Relaxed surfaces of Sb2Ni2ZnTe4Mg5 (R3m)

Miller indices refer to the conventional cell with roughly a = 4.2 Å, c = 62.0 Å. A slab's termination, or an adsorbate's site, needn't be the most stable one. Unless it was free, the lattice is the bulk crystal's, which may come from another functional.

A (0 1 -1 11) slab (15 Mg, 6 Ni, 6 Sb, 12 Te and 3 Zn atoms), relaxed in RPBE with the first 26 atoms held:
42
Lattice="4.2971 0 0 2.1486 24.956 0 0 0 24.3388" pbc="T T F"
Mg 4.297 15.571 6.613
Mg 4.297 22.528 6.83
Te 4.297 12.885 7.004
Zn 2.149 19.718 7.06
Te 4.297 8.66 7.211
Mg 2.149 10.543 7.411
Ni 4.297 18.23 7.503
Sb 2.149 16.911 7.902
Ni 2.149 21.872 8.219
Mg 4.297 6.133 8.692
Sb 4.297 20.417 8.858
Mg 2.149 13.924 9.026
Te 4.297 3.299 9.495
Mg 2.149 1.189 9.599
Te 2.149 24.026 9.697
Zn 4.297 17.582 9.933
Te 2.149 11.144 10.174
Mg 4.297 9.025 10.271
Te 2.149 6.882 10.354
Ni 2.149 16.184 10.502
Mg 2.149 21.22 10.827
Sb 4.297 14.819 11.092
Ni 4.297 19.751 11.349
Mg 2.149 4.091 11.494
Sb 2.149 18.358 11.922
Mg 4.297 11.889 12.142
Te 2.149 1.263 12.556
Te 4.297 22.007 12.683
Mg 2.149 24.084 12.742
Zn 2.149 15.671 13.126
Te 4.297 9.042 13.242
Mg 2.149 7.163 13.282
Te 4.297 4.839 13.635
Ni 4.297 14.262 13.582
Sb 2.149 13.036 14.144
Mg 4.297 19.441 14.117
Mg 4.297 2.042 14.271
Ni 2.149 17.869 14.507
Sb 4.297 16.45 14.941
Mg 4.297 22.383 15.58
Te 2.149 24.35 15.669
Te 2.149 20.066 16.011

A (0 1 -1 11) slab (15 Mg, 6 Ni, 6 Sb, 12 Te and 3 Zn atoms), relaxed in RPBE with the first 30 atoms held:
42
Lattice="4.2971 0 0 2.1486 24.956 0 0 0 24.3388" pbc="T T F"
Te 2.149 20.023 5.775
Te 2.149 24.347 6.138
Mg 4.297 22.384 6.163
Sb 4.297 16.436 6.895
Ni 2.149 17.858 7.324
Mg 4.297 2.036 7.513
Sb 2.149 13.032 7.693
Mg 4.297 19.427 7.679
Te 4.297 4.832 8.205
Ni 4.297 14.255 8.259
Mg 2.149 7.159 8.553
Te 4.297 9.041 8.598
Zn 2.149 15.667 8.715
Te 4.297 21.992 9.026
Mg 2.149 24.11 9.124
Te 2.149 1.264 9.228
Mg 4.297 11.889 9.697
Sb 2.149 18.358 9.917
Mg 2.149 4.091 10.345
Ni 4.297 19.751 10.489
Sb 4.297 14.819 10.747
Mg 2.149 21.22 11.011
Ni 2.149 16.184 11.337
Te 2.149 6.882 11.485
Mg 4.297 9.025 11.567
Te 2.149 11.144 11.665
Zn 4.297 17.582 11.906
Te 2.149 24.026 12.142
Mg 2.149 1.189 12.24
Te 4.297 3.299 12.344
Mg 2.149 13.766 12.927
Sb 4.297 20.403 12.988
Mg 4.297 6.117 13.139
Ni 2.149 21.861 13.62
Sb 2.149 16.86 13.937
Ni 4.297 18.199 14.332
Mg 2.149 10.483 14.433
Te 4.297 8.623 14.634
Zn 2.149 19.682 14.754
Te 4.297 12.824 14.911
Mg 4.297 22.542 14.991
Mg 4.297 15.537 15.222

A (0 1 -1 11) slab with H added as an adsorbate (1 H, 30 Mg, 12 Ni, 12 Sb, 24 Te and 6 Zn atoms), relaxed in RPBE with the first 60 atoms held:
85
Lattice="8.5942 0 0 2.1486 24.956 0 0 0 24.3388" pbc="T T F"
Te 2.149 20.023 5.775
Te 6.446 20.023 5.775
Te 2.149 24.347 6.138
Te 6.446 24.347 6.138
Mg 4.297 22.384 6.163
Mg 8.594 22.384 6.163
Sb 4.297 16.436 6.895
Sb 8.594 16.436 6.895
Ni 2.149 17.858 7.324
Ni 6.446 17.858 7.324
Mg 4.297 2.036 7.513
Mg 8.594 2.036 7.513
Sb 2.149 13.032 7.693
Sb 6.446 13.032 7.693
Mg 4.297 19.427 7.679
Mg 8.594 19.427 7.679
Te 4.297 4.832 8.205
Te 8.594 4.832 8.205
Ni 4.297 14.255 8.259
Ni 8.594 14.255 8.259
Mg 2.149 7.159 8.553
Mg 6.446 7.159 8.553
Te 4.297 9.041 8.598
Te 8.594 9.041 8.598
Zn 2.149 15.667 8.715
Zn 6.446 15.667 8.715
Te 4.297 21.992 9.026
Te 8.594 21.992 9.026
Mg 2.149 24.11 9.124
Mg 6.446 24.11 9.124
Te 2.149 1.264 9.228
Te 6.446 1.264 9.228
Mg 4.297 11.889 9.697
Mg 8.594 11.889 9.697
Sb 2.149 18.358 9.917
Sb 6.446 18.358 9.917
Mg 2.149 4.091 10.345
Mg 6.446 4.091 10.345
Ni 4.297 19.751 10.489
Ni 8.594 19.751 10.489
Sb 4.297 14.819 10.747
Sb 8.594 14.819 10.747
Mg 2.149 21.22 11.011
Mg 6.446 21.22 11.011
Ni 2.149 16.184 11.337
Ni 6.446 16.184 11.337
Te 2.149 6.882 11.485
Te 6.446 6.882 11.485
Mg 4.297 9.025 11.567
Mg 8.594 9.025 11.567
Te 2.149 11.144 11.665
Te 6.446 11.144 11.665
Zn 4.297 17.582 11.906
Zn 8.594 17.582 11.906
Te 2.149 24.026 12.142
Te 6.446 24.026 12.142
Mg 2.149 1.189 12.24
Mg 6.446 1.189 12.24
Te 4.297 3.299 12.344
Te 8.594 3.299 12.344
Mg 2.147 13.751 12.932
Mg 6.448 13.763 12.93
Sb 8.589 20.38 12.981
Mg 4.297 6.125 13.142
Mg 8.594 6.122 13.141
Sb 4.29 20.381 13.052
Ni 6.442 21.827 13.615
Ni 2.078 21.824 13.744
Sb 2.143 16.755 13.93
Sb 6.445 16.822 13.941
Ni 4.292 18.148 14.338
Ni 8.595 18.161 14.335
Mg 4.257 23.004 14.289
Mg 2.147 10.479 14.436
Mg 6.447 10.488 14.438
Te 4.298 8.614 14.642
Te 8.592 8.612 14.64
Zn 2.136 19.506 14.649
Zn 6.472 19.644 14.772
Te 4.3 12.79 14.92
Te 8.592 12.786 14.926
Mg 8.498 22.45 15.041
Mg 4.314 15.501 15.248
Mg 8.572 15.5 15.25
H 2.08 22.551 15.166

A (0 1 -1 11) slab with H added as an adsorbate (1 H, 30 Mg, 12 Ni, 12 Sb, 24 Te and 6 Zn atoms), relaxed in RPBE with the first 60 atoms held:
85
Lattice="8.5942 0 0 2.1486 24.956 0 0 0 24.3388" pbc="T T F"
Te 2.149 20.023 5.775
Te 6.446 20.023 5.775
Te 2.149 24.347 6.138
Te 6.446 24.347 6.138
Mg 4.297 22.384 6.163
Mg 8.594 22.384 6.163
Sb 4.297 16.436 6.895
Sb 8.594 16.436 6.895
Ni 2.149 17.858 7.324
Ni 6.446 17.858 7.324
Mg 4.297 2.036 7.513
Mg 8.594 2.036 7.513
Sb 2.149 13.032 7.693
Sb 6.446 13.032 7.693
Mg 4.297 19.427 7.679
Mg 8.594 19.427 7.679
Te 4.297 4.832 8.205
Te 8.594 4.832 8.205
Ni 4.297 14.255 8.259
Ni 8.594 14.255 8.259
Mg 2.149 7.159 8.553
Mg 6.446 7.159 8.553
Te 4.297 9.041 8.598
Te 8.594 9.041 8.598
Zn 2.149 15.667 8.715
Zn 6.446 15.667 8.715
Te 4.297 21.992 9.026
Te 8.594 21.992 9.026
Mg 2.149 24.11 9.124
Mg 6.446 24.11 9.124
Te 2.149 1.264 9.228
Te 6.446 1.264 9.228
Mg 4.297 11.889 9.697
Mg 8.594 11.889 9.697
Sb 2.149 18.358 9.917
Sb 6.446 18.358 9.917
Mg 2.149 4.091 10.345
Mg 6.446 4.091 10.345
Ni 4.297 19.751 10.489
Ni 8.594 19.751 10.489
Sb 4.297 14.819 10.747
Sb 8.594 14.819 10.747
Mg 2.149 21.22 11.011
Mg 6.446 21.22 11.011
Ni 2.149 16.184 11.337
Ni 6.446 16.184 11.337
Te 2.149 6.882 11.485
Te 6.446 6.882 11.485
Mg 4.297 9.025 11.567
Mg 8.594 9.025 11.567
Te 2.149 11.144 11.665
Te 6.446 11.144 11.665
Zn 4.297 17.582 11.906
Zn 8.594 17.582 11.906
Te 2.149 24.026 12.142
Te 6.446 24.026 12.142
Mg 2.149 1.189 12.24
Mg 6.446 1.189 12.24
Te 4.297 3.299 12.344
Te 8.594 3.299 12.344
Mg 2.15 13.752 12.935
Mg 6.445 13.751 12.935
Mg 4.299 6.106 13.135
Mg 8.592 6.107 13.136
Sb 8.594 20.415 13.071
Sb 4.296 20.498 13.171
Ni 2.163 21.842 13.551
Ni 6.43 21.842 13.55
Sb 2.152 16.785 13.936
Sb 6.439 16.784 13.937
Mg 4.297 23.592 14.091
H 2.149 0.505 14.169
Ni 4.295 18.184 14.328
Ni 8.592 18.161 14.332
Mg 2.151 10.466 14.433
Mg 6.445 10.464 14.433
Mg 8.593 23.055 14.369
Te 4.298 8.605 14.639
Te 8.595 8.609 14.638
Zn 2.136 19.552 14.665
Zn 6.456 19.552 14.665
Te 4.298 12.793 14.921
Te 8.595 12.802 14.915
Mg 4.295 15.503 15.256
Mg 8.593 15.51 15.256

A (0 1 -1 11) slab with H added as an adsorbate (1 H, 30 Mg, 12 Ni, 12 Sb, 24 Te and 6 Zn atoms), relaxed in RPBE with the first 60 atoms held:
85
Lattice="8.5942 0 0 2.1486 24.956 0 0 0 24.3388" pbc="T T F"
Te 2.149 20.023 5.775
Te 6.446 20.023 5.775
Te 2.149 24.347 6.138
Te 6.446 24.347 6.138
Mg 4.297 22.384 6.163
Mg 8.594 22.384 6.163
Sb 4.297 16.436 6.895
Sb 8.594 16.436 6.895
Ni 2.149 17.858 7.324
Ni 6.446 17.858 7.324
Mg 4.297 2.036 7.513
Mg 8.594 2.036 7.513
Sb 2.149 13.032 7.693
Sb 6.446 13.032 7.693
Mg 4.297 19.427 7.679
Mg 8.594 19.427 7.679
Te 4.297 4.832 8.205
Te 8.594 4.832 8.205
Ni 4.297 14.255 8.259
Ni 8.594 14.255 8.259
Mg 2.149 7.159 8.553
Mg 6.446 7.159 8.553
Te 4.297 9.041 8.598
Te 8.594 9.041 8.598
Zn 2.149 15.667 8.715
Zn 6.446 15.667 8.715
Te 4.297 21.992 9.026
Te 8.594 21.992 9.026
Mg 2.149 24.11 9.124
Mg 6.446 24.11 9.124
Te 2.149 1.264 9.228
Te 6.446 1.264 9.228
Mg 4.297 11.889 9.697
Mg 8.594 11.889 9.697
Sb 2.149 18.358 9.917
Sb 6.446 18.358 9.917
Mg 2.149 4.091 10.345
Mg 6.446 4.091 10.345
Ni 4.297 19.751 10.489
Ni 8.594 19.751 10.489
Sb 4.297 14.819 10.747
Sb 8.594 14.819 10.747
Mg 2.149 21.22 11.011
Mg 6.446 21.22 11.011
Ni 2.149 16.184 11.337
Ni 6.446 16.184 11.337
Te 2.149 6.882 11.485
Te 6.446 6.882 11.485
Mg 4.297 9.025 11.567
Mg 8.594 9.025 11.567
Te 2.149 11.144 11.665
Te 6.446 11.144 11.665
Zn 4.297 17.582 11.906
Zn 8.594 17.582 11.906
Te 2.149 24.026 12.142
Te 6.446 24.026 12.142
Mg 2.149 1.189 12.24
Mg 6.446 1.189 12.24
Te 4.297 3.299 12.344
Te 8.594 3.299 12.344
Mg 2.197 13.791 12.954
Mg 6.396 13.79 12.954
Sb 4.296 20.297 12.967
Mg 8.594 6.116 13.14
Sb 8.594 20.397 13.098
Mg 4.297 6.146 13.152
Ni 2.194 21.802 13.591
Ni 6.399 21.802 13.59
Sb 2.136 16.826 13.856
Sb 6.456 16.826 13.856
Mg 8.594 23.06 14.194
Ni 8.592 18.181 14.327
Mg 2.103 10.508 14.441
Mg 6.494 10.503 14.44
Te 8.597 8.585 14.645
Te 4.297 8.689 14.635
Ni 4.296 18.219 14.577
Zn 2.176 19.629 14.827
Zn 6.416 19.629 14.827
Te 4.297 13.049 14.926
Te 8.594 12.74 14.977
Mg 8.593 15.483 15.147
Mg 4.296 22.198 15.214
Mg 4.296 15.792 15.455
H 4.296 17.73 16.1

A (0 1 -1 11) slab (30 Mg, 12 Ni, 12 Sb, 24 Te and 6 Zn atoms), relaxed in RPBE with the first 60 atoms held:
84
Lattice="8.5942 0 0 2.1486 24.956 0 0 0 24.3388" pbc="T T F"
Te 2.149 20.023 5.775
Te 6.446 20.023 5.775
Te 2.149 24.347 6.138
Te 6.446 24.347 6.138
Mg 4.297 22.384 6.163
Mg 8.594 22.384 6.163
Sb 4.297 16.436 6.895
Sb 8.594 16.436 6.895
Ni 2.149 17.858 7.324
Ni 6.446 17.858 7.324
Mg 4.297 2.036 7.513
Mg 8.594 2.036 7.513
Sb 2.149 13.032 7.693
Sb 6.446 13.032 7.693
Mg 4.297 19.427 7.679
Mg 8.594 19.427 7.679
Te 4.297 4.832 8.205
Te 8.594 4.832 8.205
Ni 4.297 14.255 8.259
Ni 8.594 14.255 8.259
Mg 2.149 7.159 8.553
Mg 6.446 7.159 8.553
Te 4.297 9.041 8.598
Te 8.594 9.041 8.598
Zn 2.149 15.667 8.715
Zn 6.446 15.667 8.715
Te 4.297 21.992 9.026
Te 8.594 21.992 9.026
Mg 2.149 24.11 9.124
Mg 6.446 24.11 9.124
Te 2.149 1.264 9.228
Te 6.446 1.264 9.228
Mg 4.297 11.889 9.697
Mg 8.594 11.889 9.697
Sb 2.149 18.358 9.917
Sb 6.446 18.358 9.917
Mg 2.149 4.091 10.345
Mg 6.446 4.091 10.345
Ni 4.297 19.751 10.489
Ni 8.594 19.751 10.489
Sb 4.297 14.819 10.747
Sb 8.594 14.819 10.747
Mg 2.149 21.22 11.011
Mg 6.446 21.22 11.011
Ni 2.149 16.184 11.337
Ni 6.446 16.184 11.337
Te 2.149 6.882 11.485
Te 6.446 6.882 11.485
Mg 4.297 9.025 11.567
Mg 8.594 9.025 11.567
Te 2.149 11.144 11.665
Te 6.446 11.144 11.665
Zn 4.297 17.582 11.906
Zn 8.594 17.582 11.906
Te 2.149 24.026 12.142
Te 6.446 24.026 12.142
Mg 2.149 1.189 12.24
Mg 6.446 1.189 12.24
Te 4.297 3.299 12.344
Te 8.594 3.299 12.344
Mg 2.146 13.772 12.93
Mg 6.447 13.773 12.929
Sb 8.594 20.363 12.93
Mg 4.297 6.129 13.145
Mg 8.594 6.129 13.145
Sb 4.297 20.382 13.091
Ni 2.104 21.813 13.593
Ni 6.49 21.813 13.593
Sb 2.143 16.84 13.94
Sb 6.45 16.84 13.939
Mg 4.297 23.071 14.164
Mg 2.148 10.488 14.434
Mg 6.446 10.488 14.434
Ni 4.296 18.171 14.351
Ni 8.593 18.193 14.359
Te 4.297 8.618 14.643
Te 8.594 8.618 14.642
Zn 2.107 19.656 14.819
Zn 6.487 19.657 14.82
Te 4.297 12.806 14.916
Te 8.594 12.806 14.919
Mg 4.297 15.52 15.223
Mg 8.593 15.521 15.232
Mg 8.594 21.981 15.321
